Relaxed structures from a DFT study of CHCCH adsorbed on Si-terminated CoSi2(111) precovered with 16.1 Si per nm²

They can include metastable forms and reference structures, such as a clean host or a free molecule. Learned potentials proposed many of the starting structures, and made any amorphous part.

A slab (C3Co36H2Si90), relaxed in rev-vdW-DF2 with the first 54 atoms held:
131
Lattice="11.3475 0 0 -5.6737 9.8272 0 0 0 30" pbc="T T F"
Si 0 2.184 6
Si 3.783 2.184 6
Si 7.565 2.184 6
Si -1.891 5.46 6
Si 1.891 5.46 6
Si 5.674 5.46 6
Si -3.782 8.735 6
Si 0 8.735 6
Si 3.783 8.735 6
Co 1.891 1.092 6.772
Co 5.674 1.092 6.772
Co 9.456 1.092 6.772
Co 0 4.368 6.772
Co 3.783 4.368 6.772
Co 7.565 4.368 6.772
Co -1.891 7.643 6.772
Co 1.891 7.643 6.772
Co 5.674 7.643 6.772
Si 0 0 7.544
Si 3.783 0 7.544
Si 7.565 0 7.544
Si -1.891 3.276 7.544
Si 1.891 3.276 7.544
Si 5.674 3.276 7.544
Si -3.783 6.552 7.544
Si 0 6.552 7.544
Si 3.783 6.552 7.544
Si 1.891 1.092 9.088
Si 5.674 1.092 9.088
Si 9.456 1.092 9.088
Si 0 4.368 9.088
Si 3.783 4.368 9.088
Si 7.565 4.368 9.088
Si -1.891 7.643 9.088
Si 1.891 7.643 9.088
Si 5.674 7.643 9.088
Co 0 0 9.861
Co 3.783 0 9.861
Co 7.565 0 9.861
Co -1.891 3.276 9.861
Co 1.891 3.276 9.861
Co 5.674 3.276 9.861
Co -3.783 6.552 9.861
Co 0 6.552 9.861
Co 3.783 6.552 9.861
Si 0 2.184 10.633
Si 3.783 2.184 10.633
Si 7.565 2.184 10.633
Si -1.891 5.46 10.633
Si 1.891 5.46 10.633
Si 5.674 5.46 10.633
Si -3.782 8.735 10.633
Si 0 8.735 10.633
Si 3.783 8.735 10.633
Si -1.857 3.267 12.186
Si 1.912 3.262 12.179
Si 5.703 3.262 12.183
Si -3.754 6.537 12.185
Si 0.02 6.528 12.185
Si 3.809 6.536 12.181
Si -5.645 9.812 12.181
Si -1.866 9.805 12.183
Si 1.919 9.812 12.184
Co 3.8 2.168 12.931
Co 7.597 2.179 12.943
Co 1.911 5.445 12.946
Co 5.702 5.444 12.947
Co 0.021 8.711 12.943
Co 3.808 8.721 12.947
Co 0.028 2.17 12.955
Co -1.876 5.449 12.97
Co -3.756 8.721 12.952
Si 1.903 1.079 13.716
Si 5.698 1.079 13.676
Si 9.482 1.078 13.706
Si 0.015 4.357 13.718
Si 3.796 4.363 13.694
Si 7.585 4.359 13.737
Si -1.873 7.629 13.736
Si 1.917 7.628 13.706
Si 5.691 7.633 13.706
Si 3.772 2.188 15.201
Si 7.619 2.173 15.229
Si 1.898 5.45 15.243
Si 5.693 5.477 15.235
Si -3.787 8.71 15.242
Si 0.038 8.701 15.229
Si 3.803 8.724 15.247
Si 0.024 2.175 15.257
Si -1.889 5.454 15.277
Co 5.701 1.089 16.009
Co 3.793 4.361 16.044
Co 1.92 1.077 16.095
Co 9.482 1.084 16.055
Co 0.007 4.362 16.059
Co 7.563 4.356 16.126
Co -1.878 7.649 16.118
Co 1.909 7.63 16.059
Co 5.691 7.634 16.064
Si 5.669 3.259 16.55
Si 3.817 0.007 16.555
Si -1.878 3.261 16.802
Si 1.9 3.275 16.785
Si -3.779 6.547 16.82
Si 0.019 6.543 16.801
Si 3.797 6.542 16.777
Si -5.66 9.814 16.791
Si 1.916 9.817 16.759
Si 5.687 1.032 18.291
Si 1.887 1.078 18.427
Si 9.467 1.064 18.379
Si 0.008 4.344 18.384
Si 3.796 4.343 18.354
Si 1.912 7.608 18.382
Si 5.683 7.623 18.385
Si 7.581 4.328 18.474
Si -1.881 7.588 18.456
Si 5.662 3.174 19.35
Si -1.849 3.231 19.446
Si 1.895 3.277 19.412
Si 0.037 6.503 19.445
Si 3.801 6.52 19.422
Si -1.89 9.793 19.36
Si 1.897 9.794 19.392
Si 5.662 9.796 19.434
Si 7.552 6.521 19.459
C 4.393 0.324 21.118
C 4.96 2.863 21.088
C 4.661 1.601 21.29
H 4.475 3.692 21.614
H -0.821 9.359 21.718

A slab (C3Co36H2Si90), relaxed in rev-vdW-DF2 with the first 54 atoms held:
131
Lattice="11.3475 0 0 -5.6737 9.8272 0 0 0 30" pbc="T T F"
Si 0 2.184 6
Si 3.783 2.184 6
Si 7.565 2.184 6
Si -1.891 5.46 6
Si 1.891 5.46 6
Si 5.674 5.46 6
Si -3.782 8.735 6
Si 0 8.735 6
Si 3.783 8.735 6
Co 1.891 1.092 6.772
Co 5.674 1.092 6.772
Co 9.456 1.092 6.772
Co 0 4.368 6.772
Co 3.783 4.368 6.772
Co 7.565 4.368 6.772
Co -1.891 7.643 6.772
Co 1.891 7.643 6.772
Co 5.674 7.643 6.772
Si 0 0 7.544
Si 3.783 0 7.544
Si 7.565 0 7.544
Si -1.891 3.276 7.544
Si 1.891 3.276 7.544
Si 5.674 3.276 7.544
Si -3.783 6.552 7.544
Si 0 6.552 7.544
Si 3.783 6.552 7.544
Si 1.891 1.092 9.088
Si 5.674 1.092 9.088
Si 9.456 1.092 9.088
Si 0 4.368 9.088
Si 3.783 4.368 9.088
Si 7.565 4.368 9.088
Si -1.891 7.643 9.088
Si 1.891 7.643 9.088
Si 5.674 7.643 9.088
Co 0 0 9.861
Co 3.783 0 9.861
Co 7.565 0 9.861
Co -1.891 3.276 9.861
Co 1.891 3.276 9.861
Co 5.674 3.276 9.861
Co -3.783 6.552 9.861
Co 0 6.552 9.861
Co 3.783 6.552 9.861
Si 0 2.184 10.633
Si 3.783 2.184 10.633
Si 7.565 2.184 10.633
Si -1.891 5.46 10.633
Si 1.891 5.46 10.633
Si 5.674 5.46 10.633
Si -3.782 8.735 10.633
Si 0 8.735 10.633
Si 3.783 8.735 10.633
Si 3.8 0.001 12.183
Si -1.87 3.268 12.18
Si 1.911 3.256 12.179
Si 5.681 3.268 12.182
Si 0.022 6.538 12.179
Si 3.808 6.542 12.174
Si -3.771 6.56 12.186
Si -5.638 9.809 12.185
Si 1.908 9.814 12.18
Co 0.023 2.158 12.941
Co 7.579 2.175 12.935
Co 1.924 5.44 12.94
Co -1.882 5.465 12.938
Co 0.006 8.721 12.939
Co 3.811 8.727 12.934
Co 3.788 2.18 12.983
Co 5.687 5.455 12.961
Co -3.747 8.746 12.993
Si 5.686 1.083 13.694
Si 9.469 1.08 13.701
Si 0.012 4.354 13.659
Si 3.808 4.361 13.735
Si 7.575 4.359 13.696
Si 1.912 7.639 13.671
Si 5.696 7.643 13.718
Si 1.902 1.094 13.775
Si -1.879 7.638 13.751
Si -0.004 2.151 15.23
Si 7.561 2.165 15.218
Si 1.931 5.449 15.213
Si -1.915 5.452 15.217
Si -0.003 8.735 15.219
Si 3.81 8.735 15.221
Si 3.792 2.187 15.279
Si 5.691 5.471 15.255
Si -3.747 8.76 15.3
Co 5.678 1.062 16.032
Co -0.005 4.35 15.971
Co 7.573 4.359 16.044
Co 1.914 7.645 15.998
Co 9.458 1.074 16.058
Co 5.714 7.667 16.066
Co 1.894 1.137 16.21
Co 3.817 4.381 16.151
Co -1.858 7.622 16.165
Si 0.044 6.519 16.562
Si 9.433 3.246 16.715
Si 1.883 3.335 16.696
Si 3.809 6.564 16.713
Si 1.896 9.818 16.743
Si 11.334 0.011 16.811
Si 5.713 3.233 16.755
Si 7.574 6.528 16.787
Si -1.883 9.823 16.823
Si -0.213 4.266 18.226
Si 5.631 1.013 18.331
Si 1.704 7.693 18.274
Si 9.371 1.033 18.375
Si 3.809 4.18 18.425
Si 7.49 4.319 18.353
Si 5.706 7.678 18.369
Si 1.804 1.05 18.54
Si -2.025 7.615 18.523
Si 1.659 3.347 19.317
Si -0.132 6.373 19.29
Si 3.684 6.94 19.264
Si 5.703 3.096 19.426
Si 9.325 3.193 19.434
Si 7.433 6.458 19.478
Si -1.93 9.816 19.478
Si 1.792 9.793 19.455
Si 5.555 9.798 19.509
C 3.452 5.294 20.12
C 2.014 4.948 20.343
C 1.117 5.954 20.624
H 4.223 4.953 20.824
H 1.526 6.834 21.148
